Relaxed structures: P-3m1 ZrS2(0001) on Pmn21 AgCd2GaS4(110)

6 cells of ZrS2(0001) on 1 of AgCd2GaS4(110), with [1-100] along [001]; the film is strained by +3.8% and −3.3% in the plane and +0.1% along its normal. The learned potential PET-MAD placed the film on the substrate, for up to three pairs of terminations. DFT then relaxed up to 6 Å on each side of the interface, with the rest of the substrate held and the rest of the film rigid, and the same atoms of each slab alone.

The interface (10 Ag, 20 Cd, 10 Ga, 88 S and 24 Zr atoms), relaxed in r2SCAN+rVV10:
152
Lattice="6.6091 0 0 0 10.6688 0 0 0 61.44" pbc="T T F"
S 2.608 1.434 6.678
S 5.817 4.287 7.131
Ag 0.316 2.09 7.246
Cd 3.55 3.474 7.635
S 2.611 8.671 7.876
Ga 3.265 0.118 8.366
S 5.586 0.179 8.38
Cd 0.244 8.737 8.506
Ga 6.561 4.816 9.162
S 2.227 4.896 9.223
Cd 3.289 7.12 9.73
S 5.804 6.901 9.764
S 2.552 0.924 10.412
Cd 0.01 1.098 10.525
Ag 3.278 3.331 10.947
S 5.823 3.457 10.862
Ag 0.008 7.913 11.916
S 2.542 7.794 12.056
Cd 3.335 10.179 12.355
S 5.872 10.296 12.464
Cd 0.03 4.174 13.145
S 2.567 4.301 13.242
Ga 3.316 6.408 13.69
S 5.591 6.4 13.699
Ga 0.011 0.412 14.47
S 2.287 0.42 14.461
S 5.872 2.519 14.918
Cd 3.335 2.646 15.015
S 2.567 7.193 15.696
Cd 0.03 7.31 15.805
S 5.847 9.694 16.104
Ag 3.312 9.575 16.244
Ag 0.008 3.448 17.179
S 2.542 3.329 17.32
Cd 3.335 5.713 17.618
S 5.872 5.83 17.727
Cd 0.03 10.377 18.408
S 2.567 10.504 18.506
Ga 3.316 1.943 18.953
S 5.591 1.935 18.963
Ga 0.011 6.615 19.733
S 2.287 6.623 19.724
S 5.872 8.722 20.181
Cd 3.335 8.849 20.279
S 2.567 2.727 20.959
Cd 0.03 2.844 21.069
S 5.847 5.229 21.367
Ag 3.312 5.11 21.507
Ag 0.008 9.651 22.442
S 2.542 9.532 22.583
Cd 3.335 1.248 22.881
S 5.872 1.365 22.991
Cd 0.03 5.912 23.671
S 2.567 6.039 23.769
Ga 3.316 8.146 24.216
S 5.591 8.138 24.226
Ga 0.011 2.149 24.997
S 2.287 2.157 24.987
S 5.872 4.256 25.444
Cd 3.335 4.383 25.542
S 2.567 8.931 26.222
Cd 0.03 9.047 26.332
S 5.847 0.763 26.63
Ag 3.312 0.644 26.77
S 2.49 5.071 27.837
Ag 6.548 5.177 27.757
Cd 3.281 7.446 28.175
S 5.826 7.611 28.227
Cd 6.57 1.407 28.966
S 2.488 1.569 28.964
S 5.5 3.618 29.488
Ga 3.228 3.679 29.495
S 2.228 8.34 30.337
Ga 6.518 8.423 30.253
Cd 3.495 10.464 30.359
S 5.897 10.527 30.845
Cd 0.186 4.968 31.154
S 2.452 4.147 31.539
Ag 3.364 6.437 31.634
S 5.758 7.053 31.835
S 0.276 1.454 34.421
S 3.577 10.325 34.4
S 3.577 3.231 34.471
S 0.255 5.002 34.469
S 3.537 6.759 34.464
S 0.276 8.536 34.466
Zr 4.71 1.44 35.857
Zr 1.402 3.213 35.899
Zr 4.685 4.988 35.92
Zr 1.378 6.786 35.928
Zr 4.701 8.553 35.868
Zr 1.396 10.33 35.854
S 2.538 1.423 37.309
S 5.838 3.203 37.328
S 2.516 4.99 37.349
S 5.812 6.784 37.34
S 2.542 8.575 37.318
S 5.832 10.337 37.301
S 0.369 1.438 40.287
S 3.674 3.216 40.287
S 0.369 4.994 40.287
S 3.674 6.772 40.287
S 0.369 8.55 40.287
S 3.674 10.329 40.287
Zr 4.806 1.438 41.725
Zr 1.502 3.216 41.725
Zr 4.806 4.995 41.725
Zr 1.502 6.773 41.725
Zr 4.806 8.551 41.725
Zr 1.502 10.329 41.725
S 2.626 1.44 43.165
S 5.93 3.218 43.165
S 2.626 4.996 43.165
S 5.93 6.774 43.165
S 2.626 8.552 43.165
S 5.93 10.33 43.165
S 0.369 1.438 46.151
S 3.674 3.216 46.151
S 0.369 4.994 46.151
S 3.674 6.772 46.151
S 0.369 8.55 46.151
S 3.674 10.329 46.151
Zr 4.806 1.438 47.59
Zr 1.502 3.216 47.59
Zr 4.806 4.995 47.59
Zr 1.502 6.773 47.59
Zr 4.806 8.551 47.59
Zr 1.502 10.329 47.59
S 2.626 1.44 49.029
S 5.93 3.218 49.029
S 2.626 4.996 49.029
S 5.93 6.774 49.029
S 2.626 8.552 49.029
S 5.93 10.33 49.029
S 0.448 1.442 51.948
S 3.752 3.221 51.948
S 0.448 4.999 51.948
S 3.752 6.777 51.948
S 0.448 8.555 51.948
S 3.752 10.333 51.948
Zr 4.884 1.435 53.379
Zr 1.58 3.213 53.379
Zr 4.884 4.991 53.379
Zr 1.58 6.769 53.379
Zr 4.884 8.547 53.379
Zr 1.58 10.325 53.379
S 2.71 1.441 54.815
S 6.015 3.219 54.815
S 2.71 4.997 54.815
S 6.015 6.776 54.815
S 2.71 8.554 54.815
S 6.015 10.332 54.815

The strained slab of P-3m1 ZrS2(0001) alone (48 S and 24 Zr atoms), relaxed in r2SCAN+rVV10:
72
Lattice="6.6091 0 0 0 10.6688 0 0 0 33.6" pbc="T T F"
S 0.252 1.438 6.639
S 3.557 3.216 6.639
S 0.252 4.994 6.639
S 3.557 6.772 6.639
S 0.252 8.55 6.639
S 3.557 10.329 6.639
Zr 4.694 1.435 8.075
Zr 1.389 3.214 8.075
Zr 4.694 4.992 8.075
Zr 1.389 6.77 8.075
Zr 4.694 8.548 8.075
Zr 1.389 10.326 8.075
S 2.52 1.439 9.508
S 5.824 3.217 9.508
S 2.52 4.995 9.508
S 5.824 6.774 9.508
S 2.52 8.552 9.508
S 5.824 10.33 9.508
S 0.346 1.428 12.433
S 3.65 3.206 12.433
S 0.346 4.984 12.433
S 3.65 6.763 12.433
S 0.346 8.541 12.433
S 3.65 10.319 12.433
Zr 4.783 1.429 13.872
Zr 1.478 3.207 13.872
Zr 4.783 4.985 13.872
Zr 1.478 6.763 13.872
Zr 4.783 8.541 13.872
Zr 1.478 10.319 13.872
S 2.602 1.43 15.311
S 5.907 3.208 15.311
S 2.602 4.986 15.311
S 5.907 6.764 15.311
S 2.602 8.542 15.311
S 5.907 10.32 15.311
S 0.346 1.428 18.298
S 3.65 3.206 18.298
S 0.346 4.984 18.298
S 3.65 6.763 18.298
S 0.346 8.541 18.298
S 3.65 10.319 18.298
Zr 4.783 1.429 19.736
Zr 1.478 3.207 19.736
Zr 4.783 4.985 19.736
Zr 1.478 6.763 19.736
Zr 4.783 8.541 19.736
Zr 1.478 10.319 19.736
S 2.602 1.43 21.175
S 5.907 3.208 21.175
S 2.602 4.986 21.175
S 5.907 6.764 21.175
S 2.602 8.542 21.175
S 5.907 10.32 21.175
S 0.424 1.433 24.094
S 3.729 3.211 24.094
S 0.424 4.989 24.094
S 3.729 6.767 24.094
S 0.424 8.545 24.094
S 3.729 10.323 24.094
Zr 4.861 1.425 25.525
Zr 1.556 3.203 25.525
Zr 4.861 4.981 25.525
Zr 1.556 6.759 25.525
Zr 4.861 8.537 25.525
Zr 1.556 10.316 25.525
S 2.687 1.431 26.961
S 5.991 3.209 26.961
S 2.687 4.987 26.961
S 5.991 6.766 26.961
S 2.687 8.544 26.961
S 5.991 10.322 26.961
